Relaxed structures: Fm-3m Ca(100) on Fm-3m LaS(100)

9 cells of Ca(100) on 8 of LaS(100), with [01-1] along [001]; the film is strained by −0.4% and −0.4% in the plane and +0.5% along its normal. The learned potential PET-MAD placed the film on the substrate, for up to three pairs of terminations. DFT then relaxed up to 6 Å on each side of the interface, with the rest of the substrate held and the rest of the film rigid, and the same atoms of each slab alone.

The interface (Ca45La32S32), relaxed in r2SCAN+rVV10:
109
Lattice="8.2953 8.2953 0 -8.2953 8.2953 0 0 0 38.4" pbc="T T F"
S -0.001 0.006 7.626
S -4.149 4.153 7.626
S -0.001 4.153 7.626
S 4.146 4.153 7.626
S -4.149 8.301 7.626
S -0.001 8.301 7.626
S 4.146 8.301 7.626
S -0.001 12.449 7.626
La -2.076 2.08 7.873
La 2.072 2.08 7.873
La -6.224 6.227 7.873
La -2.076 6.227 7.873
La 2.072 6.227 7.873
La 6.219 6.227 7.873
La -2.076 10.375 7.873
La 2.072 10.375 7.873
La 0 0.004 10.671
S -2.076 2.078 10.68
S 2.072 2.078 10.68
La -4.148 4.152 10.671
La 0 4.152 10.671
La 4.148 4.152 10.671
S -6.223 6.226 10.68
S -2.076 6.226 10.68
S 2.072 6.226 10.68
S 6.22 6.226 10.68
La -4.148 8.3 10.671
La 0 8.3 10.671
La 4.148 8.3 10.671
S -2.076 10.374 10.68
S 2.072 10.374 10.68
La 0 12.447 10.671
La -2.071 2.072 13.588
La 2.072 2.076 13.597
S -0.003 4.145 13.591
S 4.148 4.148 13.587
La -6.221 6.221 13.614
La -2.073 6.221 13.604
La 2.067 6.221 13.576
S -8.291 8.294 13.609
S -0.003 8.297 13.59
S 4.149 8.294 13.588
La -2.072 10.371 13.587
La 2.072 10.366 13.598
S 0.005 12.443 13.61
La -2.072 14.516 13.601
S -4.147 4.147 13.671
S -4.147 8.295 13.671
La -0.019 4.14 16.443
La -0.02 8.297 16.441
La 4.148 8.293 16.436
La -4.148 12.438 16.435
S 2.067 6.218 16.538
La -8.284 8.29 16.479
S 6.234 10.341 16.531
S -2.063 10.39 16.532
La 0.011 12.44 16.48
S 2.073 2.112 16.564
S -2.052 6.217 16.596
S 6.186 6.217 16.55
La -4.148 8.303 16.59
S 2.073 10.323 16.564
La 4.148 12.428 16.59
S 2.053 14.513 16.623
Ca 5.347 6.219 19.332
Ca 6.629 9.851 19.333
Ca -1.664 10.875 19.335
Ca 2.013 2.88 19.366
Ca -1.223 6.221 19.404
Ca 2.015 9.545 19.366
Ca 1.274 14.511 19.466
Ca -4.083 8.357 20.323
Ca 4.214 12.367 20.32
Ca 1.936 6.214 22.084
Ca -1.002 3.692 22.435
Ca -1.002 8.739 22.437
Ca 4.432 9.11 22.413
Ca -3.862 11.617 22.414
Ca -6.954 8.953 22.458
Ca 1.339 11.775 22.454
Ca -1.251 14.513 22.559
Ca -4.014 6.214 22.938
Ca 1.584 3.451 25.266
Ca -1.181 6.216 25.266
Ca 4.349 6.216 25.266
Ca -3.946 8.981 25.266
Ca 1.584 8.981 25.266
Ca 7.114 8.981 25.266
Ca -1.181 11.746 25.266
Ca 4.349 11.746 25.266
Ca 1.584 14.511 25.266
Ca -1.18 3.449 28.042
Ca -3.945 6.214 28.042
Ca 1.585 6.214 28.042
Ca -6.71 8.979 28.042
Ca -1.18 8.979 28.042
Ca 4.35 8.979 28.042
Ca -3.945 11.744 28.042
Ca 1.585 11.744 28.042
Ca -1.18 14.509 28.042
Ca 1.59 3.448 30.742
Ca -1.176 6.213 30.742
Ca 4.355 6.213 30.742
Ca -3.941 8.978 30.742
Ca 1.589 8.978 30.742
Ca 7.12 8.978 30.742
Ca -1.176 11.743 30.742
Ca 4.355 11.743 30.742
Ca 1.589 14.508 30.742

The strained slab of Fm-3m Ca(100) alone (Ca45), relaxed in r2SCAN+rVV10:
45
Lattice="8.2953 8.2953 0 -8.2953 8.2953 0 0 0 24" pbc="T T F"
Ca 1.59 3.45 6.524
Ca -1.175 6.215 6.524
Ca 4.355 6.215 6.524
Ca -3.941 8.98 6.524
Ca 1.59 8.98 6.524
Ca 7.12 8.98 6.524
Ca -1.175 11.746 6.524
Ca 4.355 11.746 6.524
Ca 1.59 14.511 6.524
Ca -1.18 3.451 9.224
Ca -3.945 6.216 9.224
Ca 1.585 6.216 9.224
Ca -6.71 8.981 9.224
Ca -1.18 8.981 9.224
Ca 4.35 8.981 9.224
Ca -3.945 11.746 9.224
Ca 1.585 11.746 9.224
Ca -1.18 14.511 9.224
Ca 1.584 3.453 12
Ca -1.181 6.218 12
Ca 4.349 6.218 12
Ca -3.946 8.983 12
Ca 1.584 8.983 12
Ca 7.114 8.983 12
Ca -1.181 11.749 12
Ca 4.349 11.749 12
Ca 1.584 14.514 12
Ca -1.18 3.451 14.776
Ca -3.945 6.216 14.776
Ca 1.585 6.216 14.776
Ca -6.71 8.982 14.776
Ca -1.18 8.982 14.776
Ca 4.35 8.982 14.776
Ca -3.945 11.747 14.776
Ca 1.585 11.747 14.776
Ca -1.18 14.512 14.776
Ca 1.589 3.45 17.476
Ca -1.176 6.215 17.476
Ca 4.354 6.215 17.476
Ca -3.941 8.98 17.476
Ca 1.589 8.98 17.476
Ca 7.12 8.98 17.476
Ca -1.176 11.746 17.476
Ca 4.354 11.746 17.476
Ca 1.589 14.511 17.476
